Relaxed crystal structures

AgCuHgGeTe4 (I-4), relaxed in r2SCAN+rVV10:
{"group": "I-4", "cell": {"a": 6.292, "c": 12.058}, "sites": [["Ag", "2a", 0, 0, 0], ["Cu", "2b", 0, 0, 0.5], ["Hg", "2c", 0, 0.5, 0.25], ["Ge", "2d", 0, 0.5, 0.75], ["Te", "8g", 0.2211, 0.2521, 0.6177]]}

Li8Cu3HgGe4 (P-43m), relaxed in r2SCAN+rVV10:
{"group": "P-43m", "cell": {"a": 6.015}, "sites": [["Hg", "1a", 0, 0, 0], ["Cu", "3c", 0, 0.5, 0.5], ["Ge", "4e", 0.2626, 0.2626, 0.2626], ["Li", "1b", 0.5, 0.5, 0.5], ["Li", "3d", 0.5, 0, 0], ["Li", "4e", 0.7415, 0.7415, 0.7415]]}

Li8Cu3ZnGe4 (P-43m), relaxed in r2SCAN+rVV10:
{"group": "P-43m", "cell": {"a": 5.933}, "sites": [["Zn", "1a", 0, 0, 0], ["Cu", "3c", 0, 0.5, 0.5], ["Ge", "4e", 0.2544, 0.2544, 0.2544], ["Li", "1b", 0.5, 0.5, 0.5], ["Li", "3d", 0.5, 0, 0], ["Li", "4e", 0.7456, 0.7456, 0.7456]]}

Mg2Cu2SnGe (P-4m2), relaxed in r2SCAN+rVV10:
{"group": "P-4m2", "cell": {"a": 4.25, "c": 6.012}, "sites": [["Ge", "1a", 0, 0, 0], ["Sn", "1c", 0.5, 0.5, 0.5], ["Cu", "2g", 0, 0.5, 0.2362], ["Mg", "1b", 0.5, 0.5, 0], ["Mg", "1d", 0, 0, 0.5]]}

Li7MgCu4Ge4 (P-43m), relaxed in r2SCAN+rVV10:
{"group": "P-43m", "cell": {"a": 5.942}, "sites": [["Mg", "1a", 0, 0, 0], ["Li", "3c", 0, 0.5, 0.5], ["Ge", "1b", 0.5, 0.5, 0.5], ["Ge", "3d", 0.5, 0, 0], ["Cu", "4e", 0.2541, 0.2541, 0.2541], ["Li", "4e", 0.7414, 0.7414, 0.7414]]}

Li7MgCu4Ge4 (P-43m), relaxed in PBEsol:
{"group": "P-43m", "cell": {"a": 5.933}, "sites": [["Mg", "1a", 0, 0, 0], ["Li", "3c", 0, 0.5, 0.5], ["Ge", "1b", 0.5, 0.5, 0.5], ["Ge", "3d", 0.5, 0, 0], ["Cu", "4e", 0.2543, 0.2543, 0.2543], ["Li", "4e", 0.7412, 0.7412, 0.7412]]}

Li7MgCu4Ge3Si (P-43m), relaxed in r2SCAN+rVV10:
{"group": "P-43m", "cell": {"a": 5.916}, "sites": [["Mg", "1a", 0, 0, 0], ["Li", "3c", 0, 0.5, 0.5], ["Si", "1b", 0.5, 0.5, 0.5], ["Ge", "3d", 0.5, 0, 0], ["Cu", "4e", 0.2587, 0.2587, 0.2587], ["Li", "4e", 0.7406, 0.7406, 0.7406]]}

SrCu2Ge2 (I4/mmm), relaxed in r2SCAN+rVV10:
{"group": "I4/mmm", "cell": {"a": 4.231, "c": 10.155}, "sites": [["Sr", "2a", 0, 0, 0], ["Cu", "4d", 0, 0.5, 0.25], ["Ge", "4e", 0, 0, 0.3731]]}

Li7Cu3AlGe4 (P-43m), relaxed in r2SCAN+rVV10:
{"group": "P-43m", "cell": {"a": 5.918}, "sites": [["Al", "1a", 0, 0, 0], ["Cu", "3c", 0, 0.5, 0.5], ["Ge", "4e", 0.2604, 0.2604, 0.2604], ["Li", "3d", 0.5, 0, 0], ["Li", "4e", 0.7166, 0.7166, 0.7166]]}

Li7MgCu4Ge3Si (P-42m), relaxed in r2SCAN+rVV10:
{"group": "P-42m", "cell": {"a": 5.913, "c": 5.925}, "sites": [["Mg", "1a", 0, 0, 0], ["Li", "1d", 0.5, 0.5, 0], ["Li", "2f", 0.5, 0, 0.5], ["Ge", "1b", 0.5, 0.5, 0.5], ["Si", "1c", 0, 0, 0.5], ["Ge", "2e", 0.5, 0, 0], ["Cu", "4n", 0.2489, 0.2489, 0.2598], ["Li", "4n", 0.7428, 0.7428, 0.7404]]}

Li7MgCu4Ge3Si (R3m), relaxed in r2SCAN+rVV10:
{"group": "R3m", "cell": {"a": 8.388, "c": 10.273}, "sites": [["Mg", "3a", 0, 0, 0], ["Li", "9b", 0.1676, -0.1676, 0.3339], ["Li", "3a", 0, 0, 0.2601], ["Li", "9b", -0.1725, 0.1725, 0.9142], ["Si", "3a", 0, 0, 0.7452], ["Ge", "9b", 0.1705, -0.1705, 0.0854], ["Cu", "3a", 0, 0, 0.5059], ["Cu", "9b", -0.1703, 0.1703, 0.1654]]}
